Relaxed surfaces of La3Y2Hf5N10 (R3m)

Miller indices refer to the conventional cell with roughly a = 3.3 Å, c = 86.1 Å. A slab's termination, or an adsorbate's site, needn't be the most stable one. Unless it was free, the lattice is the bulk crystal's, which may come from another functional.

A (0 1 -1 20) slab (25 Hf, 15 La, 50 N and 10 Y atoms), relaxed in r2SCAN with the first 20 atoms held:
100
Lattice="3.3262 0 0 0 34.608 0 0 0 25.7979" pbc="T T F"
N 0 1.216 12.613
N 0 22.051 12.659
La 1.663 3.278 12.834
N 0 8.376 12.771
N 0 11.844 12.776
N 0 29.255 12.848
Hf 1.663 34.382 12.805
Hf 1.663 6.8 12.874
Y 1.663 10.227 12.852
La 1.663 13.799 12.926
N 0 18.986 12.923
Hf 1.663 20.645 12.876
La 1.663 24.132 12.893
Hf 1.663 27.641 12.925
Y 1.663 31.01 12.864
N 0 32.763 12.879
Hf 1.663 17.314 12.962
N 0 5.334 13.051
N 0 26.194 13.114
N 0 15.918 13.185
N 0 4.342 7.92
N 0 15.162 7.946
La 1.663 6.512 8.022
Y 1.663 13.516 7.986
La 1.663 17.096 8.032
N 0 25.174 7.96
N 0 1.31 8.142
N 0 11.555 8.09
La 1.663 27.346 8.076
Y 1.663 34.216 8.079
Hf 1.663 2.983 8.165
Hf 1.663 23.837 8.228
N 0 32.434 8.152
N 0 8.569 8.257
Hf 1.663 10.068 8.302
N 0 19.17 8.345
N 0 22.131 8.271
N 0 29.419 8.29
Hf 1.663 20.57 8.436
Hf 1.663 30.859 8.362
N 1.663 2.828 10.225
N 1.663 13.5 10.273
N 1.663 23.697 10.306
Hf 0 1.347 10.426
N 1.663 10.002 10.372
N 1.663 30.843 10.435
N 1.663 34.38 10.436
La 0 4.919 10.46
Hf 0 8.351 10.482
Y 0 11.911 10.46
La 0 15.448 10.494
N 1.663 20.597 10.532
Hf 0 22.275 10.537
La 0 25.763 10.523
Y 0 32.637 10.526
N 1.663 6.936 10.63
Hf 0 18.861 10.58
Hf 0 29.188 10.555
N 1.663 17.49 10.719
N 1.663 27.775 10.675
N 1.663 20.479 15.089
N 1.663 34.238 15.052
La 0 1.629 15.187
Hf 0 5.206 15.245
Hf 0 19.115 15.244
Y 0 29.38 15.202
Hf 0 32.825 15.173
N 1.663 6.761 15.253
Y 0 8.6 15.305
N 1.663 10.214 15.311
La 0 12.154 15.335
Hf 0 15.674 15.297
N 1.663 17.377 15.312
La 0 22.503 15.275
Hf 0 26.074 15.302
N 1.663 27.64 15.287
N 1.663 31.173 15.291
N 1.663 3.711 15.422
N 1.663 14.264 15.549
N 1.663 24.586 15.503
Hf 1.663 17.42 17.398
Hf 1.663 31.152 17.366
N 0 32.586 17.441
Hf 1.663 3.535 17.484
N 0 5.135 17.526
N 0 18.832 17.462
La 1.663 0.046 17.649
Hf 1.663 14.107 17.624
N 0 15.861 17.562
Hf 1.663 24.445 17.565
N 0 26.103 17.588
N 0 29.581 17.578
N 0 2.137 17.729
Y 1.663 6.88 17.659
N 0 8.541 17.692
La 1.663 20.946 17.716
Y 1.663 27.807 17.65
La 1.663 10.452 17.834
N 0 23.081 17.816
N 0 12.794 17.881

A (0001) slab (10 Hf, 6 La, 20 N and 4 Y atoms), relaxed in r2SCAN with the first 30 atoms held:
40
Lattice="3.3262 0 0 0 5.7611 0 0 0 44.4312" pbc="T T F"
N 0 0 12.133
N 1.663 2.881 12.133
Hf 1.663 0.96 13.488
Hf 0 3.841 13.488
N 0 1.92 14.537
N 1.663 4.801 14.537
La 0 0 16.398
La 1.663 2.881 16.398
N 1.663 0.96 18.236
N 0 3.841 18.236
Hf 0 1.92 19.335
Hf 1.663 4.801 19.335
N 0 0 20.634
N 1.663 2.881 20.634
Y 1.663 0.96 22.104
Y 0 3.841 22.104
N 0 1.92 23.571
N 1.663 4.801 23.571
Hf 0 0 24.876
Hf 1.663 2.881 24.876
N 1.663 0.96 25.97
N 0 3.841 25.97
La 0 1.92 27.807
La 1.663 4.801 27.807
N 0 0 29.638
N 1.663 2.881 29.638
Hf 1.663 0.96 30.76
Hf 0 3.841 30.76
N 0 1.92 32.013
N 1.663 4.801 32.013
La 0 5.572 8.105
N 1.663 0.901 9.656
N 0 3.893 9.789
Hf 0 1.937 10.707
Hf 1.663 4.743 10.846
Y 1.663 2.897 33.46
Y 0 5.731 33.744
N 0 3.722 34.759
N 1.663 1.144 35
La 0 2.214 36.322

A (0001) slab (10 Hf, 6 La, 20 N and 4 Y atoms), relaxed in r2SCAN with the first 28 atoms held:
40
Lattice="3.3262 0 0 0 5.7611 0 0 0 44.4312" pbc="T T F"
Y 1.663 0.96 13.611
Y 0 3.841 13.611
N 0 1.92 14.914
N 1.663 4.801 14.914
La 0 0 16.624
La 1.663 2.881 16.624
N 1.663 0.96 18.53
N 0 3.841 18.53
Hf 0 1.92 19.568
Hf 1.663 4.801 19.568
N 0 0 20.937
N 1.663 2.881 20.937
Hf 1.663 0.96 22.292
Hf 0 3.841 22.292
N 0 1.92 23.341
N 1.663 4.801 23.341
La 0 0 25.202
La 1.663 2.881 25.202
N 1.663 0.96 27.04
N 0 3.841 27.04
Hf 0 1.92 28.139
Hf 1.663 4.801 28.139
N 0 0 29.439
N 1.663 2.881 29.439
Y 1.663 0.96 30.908
Y 0 3.841 30.908
N 0 1.92 32.375
N 1.663 4.801 32.375
La 0 5.522 8.08
N 1.663 0.87 9.579
N 0 3.919 9.713
Hf 0 1.938 10.677
Hf 1.663 4.763 10.867
N 0 0.022 12.035
N 1.663 2.868 11.987
Hf 1.663 2.932 33.589
Hf 0 5.746 33.746
N 0 3.776 34.712
N 1.663 1.038 34.841
La 0 2.127 36.343

A (0 1 -1 11) slab (20 Hf, 12 La, 40 N and 8 Y atoms), relaxed in r2SCAN with the first 29 atoms held:
80
Lattice="3.3262 0 0 1.6631 30.6674 0 0 0 27.0352" pbc="T T F"
Y 3.326 16.231 11.617
N 3.326 5.494 11.77
Hf 1.663 25.373 11.903
N 1.663 14.412 11.973
Y 1.663 3.786 12.166
N 3.326 23.77 12.338
Hf 3.326 12.905 12.443
N 3.326 2.076 12.561
Hf 1.663 22.154 12.768
Hf 1.663 0.526 13.015
N 1.663 11.521 12.958
La 3.326 9.471 13.229
N 3.326 20.849 13.312
N 1.663 7.415 13.497
N 1.663 29.83 13.538
La 1.663 18.729 13.557
La 3.326 27.774 13.807
N 3.326 16.793 13.869
Hf 3.326 6.058 14.022
N 1.663 25.696 14.067
Y 1.663 15.239 14.322
N 1.663 4.502 14.474
Hf 3.326 24.38 14.607
N 3.326 13.42 14.677
Y 3.326 2.794 14.87
N 1.663 22.778 15.042
Hf 1.663 11.912 15.147
N 1.663 1.084 15.266
Hf 3.326 21.162 15.472
La 3.326 11.126 7.614
La 1.663 20.498 7.798
N 1.663 9.342 8.169
N 3.326 18.866 8.325
Hf 3.326 8.023 8.81
Y 1.663 17.188 8.861
N 1.663 27.414 8.956
N 1.663 6.469 9.131
Hf 3.326 26.288 9.308
N 3.326 15.403 9.366
Y 3.326 4.794 9.48
N 1.663 24.604 9.828
N 1.663 3.084 9.922
Hf 1.663 13.972 9.854
Hf 3.326 23.15 10.189
N 3.326 12.537 10.254
Hf 3.326 1.629 10.502
La 1.663 10.566 10.493
N 1.663 21.786 10.631
N 1.663 0.217 10.776
N 3.326 8.421 10.815
La 3.326 19.758 10.763
La 1.663 28.874 10.803
N 1.663 17.77 11.047
Hf 1.663 7.022 11.375
N 3.326 26.726 11.367
N 3.326 10.481 15.638
Hf 1.663 30.23 15.657
N 1.663 19.807 16.009
La 1.663 8.31 16.225
N 3.326 28.841 16.222
N 3.326 6.347 16.259
Hf 1.663 4.932 16.534
La 1.663 26.732 16.519
N 1.663 15.721 16.646
La 3.326 17.568 16.659
N 3.326 24.754 16.74
Y 3.326 14.114 17.029
N 3.326 3.486 17.117
Hf 1.663 23.387 17.189
N 1.663 12.491 17.264
N 3.326 21.934 17.545
Y 1.663 1.787 17.56
Hf 3.326 10.865 17.697
N 3.326 0.113 17.909
N 1.663 9.711 18.05
Hf 1.663 20.25 18.07
Hf 3.326 29.234 18.229
N 3.326 19.133 18.44
N 1.663 27.906 18.851
La 3.326 26.12 19.418

A (0 1 -1 29) slab (25 Hf, 15 La, 50 N and 10 Y atoms), relaxed in r2SCAN with the first 40 atoms held:
100
Lattice="3.3262 0 0 1.6631 40.0537 0 0 0 25.9019" pbc="T T F"
Hf 1.663 32.756 10.979
N 3.326 34.178 11.018
N 3.326 6.626 11.087
Y 3.326 20.509 11.156
Hf 1.663 8.232 11.304
N 3.326 9.685 11.374
N 1.663 22.113 11.372
La 1.663 36.183 11.622
La 3.326 24.01 11.87
La 1.663 11.673 11.961
N 3.326 38.172 12.209
Hf 1.663 39.63 12.283
N 1.663 1.178 12.496
N 3.326 13.657 12.544
N 1.663 26.047 12.505
Hf 3.326 27.461 12.536
Hf 1.663 15.131 12.634
Y 3.326 2.901 12.828
N 3.326 16.7 12.815
N 1.663 29.113 12.798
Hf 3.326 30.754 13.05
N 1.663 32.175 13.089
N 1.663 4.623 13.157
Y 1.663 18.506 13.227
Hf 3.326 6.229 13.375
N 1.663 7.683 13.445
N 3.326 20.111 13.442
La 3.326 34.181 13.692
La 1.663 22.007 13.941
La 3.326 9.671 14.032
N 1.663 36.169 14.28
Hf 3.326 37.627 14.354
N 1.663 11.655 14.615
N 3.326 24.045 14.576
Hf 1.663 25.458 14.607
N 1.663 39.229 14.567
Hf 3.326 13.128 14.704
Y 1.663 0.898 14.898
N 1.663 14.697 14.885
N 3.326 27.11 14.869
La 1.663 16.064 7.708
N 1.663 2.293 8.236
Hf 3.326 3.516 8.379
N 3.326 17.745 8.401
N 1.663 5.215 8.485
N 1.663 30.131 8.511
Hf 3.326 31.362 8.633
Y 3.326 6.887 8.686
Hf 1.663 19.208 8.736
N 3.326 20.69 8.79
N 1.663 33.023 8.768
Hf 3.326 34.696 9.012
N 1.663 36.061 9.005
N 1.663 8.564 9.069
Y 1.663 22.58 9.081
N 3.326 24.217 9.309
Hf 3.326 10.17 9.363
N 1.663 11.539 9.411
La 3.326 38.154 9.524
La 1.663 26.054 9.699
La 3.326 13.598 9.805
N 3.326 0.07 10.139
Hf 1.663 1.484 10.147
N 1.663 15.658 10.38
N 3.326 28.019 10.443
Hf 1.663 29.383 10.439
N 3.326 3.175 10.457
Hf 3.326 17.05 10.559
N 1.663 18.717 10.749
N 3.326 31.099 10.734
Y 1.663 4.93 10.815
Hf 1.663 28.845 15.112
N 3.326 2.632 15.223
N 3.326 30.221 15.243
Y 3.326 16.496 15.308
Hf 1.663 4.312 15.514
N 3.326 5.72 15.518
N 1.663 18.075 15.734
La 1.663 32.275 15.834
La 1.663 7.674 16.132
La 3.326 20.065 16.157
N 3.326 34.32 16.243
Hf 1.663 35.689 16.29
N 1.663 22.184 16.546
N 3.326 9.677 16.611
Hf 1.663 11.081 16.604
Hf 3.326 23.529 16.578
N 3.326 37.293 16.589
N 1.663 25.21 16.836
N 3.326 12.656 16.91
Hf 3.326 26.747 16.928
Y 1.663 38.967 16.978
N 1.663 0.592 17.2
N 1.663 28.147 17.244
Hf 3.326 2.299 17.309
Y 1.663 14.288 17.287
N 1.663 3.519 17.441
N 3.326 15.913 17.641
La 3.326 29.836 17.93
La 1.663 17.539 18.187

A (0 1 -1 29) slab (25 Hf, 15 La, 50 N and 10 Y atoms), relaxed in r2SCAN with the first 36 atoms held:
100
Lattice="3.3262 0 0 1.6631 40.0537 0 0 0 25.7448" pbc="T T F"
N 1.663 8.093 11.124
Hf 3.326 34.265 11.056
N 1.663 35.719 11.126
La 1.663 22.163 11.374
La 3.326 9.989 11.622
La 3.326 37.707 11.713
N 3.326 24.152 11.961
Hf 1.663 25.609 12.035
N 3.326 27.211 12.248
N 1.663 12.027 12.257
Hf 3.326 13.441 12.288
N 1.663 39.691 12.296
Hf 1.663 1.111 12.385
N 1.663 15.092 12.55
N 3.326 2.679 12.567
Y 1.663 28.934 12.579
Hf 3.326 16.734 12.801
N 1.663 18.155 12.84
N 3.326 30.657 12.909
Y 1.663 4.486 12.978
Hf 1.663 32.263 13.127
N 3.326 6.09 13.194
N 3.326 33.716 13.196
La 3.326 20.161 13.444
La 1.663 7.987 13.693
La 1.663 35.704 13.784
N 1.663 22.149 14.032
Hf 3.326 23.607 14.106
N 3.326 10.025 14.328
N 1.663 25.208 14.319
Hf 1.663 11.438 14.359
N 3.326 37.688 14.366
Hf 1.663 39.162 14.456
N 1.663 0.677 14.637
N 3.326 13.09 14.62
Y 3.326 26.932 14.65
N 3.326 28.338 7.987
Hf 1.663 29.559 8.131
N 3.326 31.267 8.242
N 3.326 3.86 8.336
N 1.663 16.117 8.282
Hf 3.326 17.357 8.413
Y 1.663 32.95 8.428
Hf 1.663 5.102 8.487
N 1.663 19.005 8.543
N 3.327 6.787 8.584
Y 1.662 8.498 8.818
Hf 3.326 20.67 8.781
N 1.663 22.041 8.766
N 3.326 34.629 8.819
N 3.328 10.275 9.09
Hf 1.663 36.254 9.123
N 3.326 37.64 9.126
La 3.326 24.131 9.271
La 1.664 12.045 9.371
La 1.663 39.717 9.618
N 1.663 26.108 9.888
Hf 3.326 27.521 9.9
N 1.663 1.589 10.235
Hf 3.326 3.056 10.236
N 3.326 13.984 10.197
Hf 1.663 15.366 10.203
N 1.663 29.219 10.204
N 3.326 17.078 10.509
N 1.663 4.683 10.551
Y 3.326 30.969 10.567
Hf 1.663 18.743 10.787
N 3.326 20.17 10.792
N 1.663 32.682 10.801
Y 3.326 6.518 10.947
Hf 1.663 14.823 14.866
N 3.326 16.199 15
N 1.663 28.655 14.993
Y 3.326 2.48 15.057
Hf 3.326 30.322 15.187
N 1.663 31.729 15.364
N 1.663 4.058 15.506
La 1.662 18.256 15.589
La 3.325 6.066 15.919
La 3.326 33.766 15.923
N 3.326 20.297 15.998
Hf 1.663 21.666 16.043
N 1.663 8.161 16.308
Hf 3.326 9.511 16.331
N 3.326 23.268 16.346
N 1.664 35.767 16.314
Hf 3.326 37.154 16.36
N 1.663 11.19 16.589
Hf 3.326 12.723 16.68
Y 1.663 24.929 16.709
N 1.663 38.713 16.666
Y 1.663 0.284 17.038
N 1.663 14.125 16.999
N 3.326 26.659 16.984
Hf 1.663 28.21 17.034
N 3.326 1.909 17.401
N 3.326 29.63 17.368
La 3.326 15.815 17.68
La 1.662 3.526 17.936
La 1.663 31.311 18.002
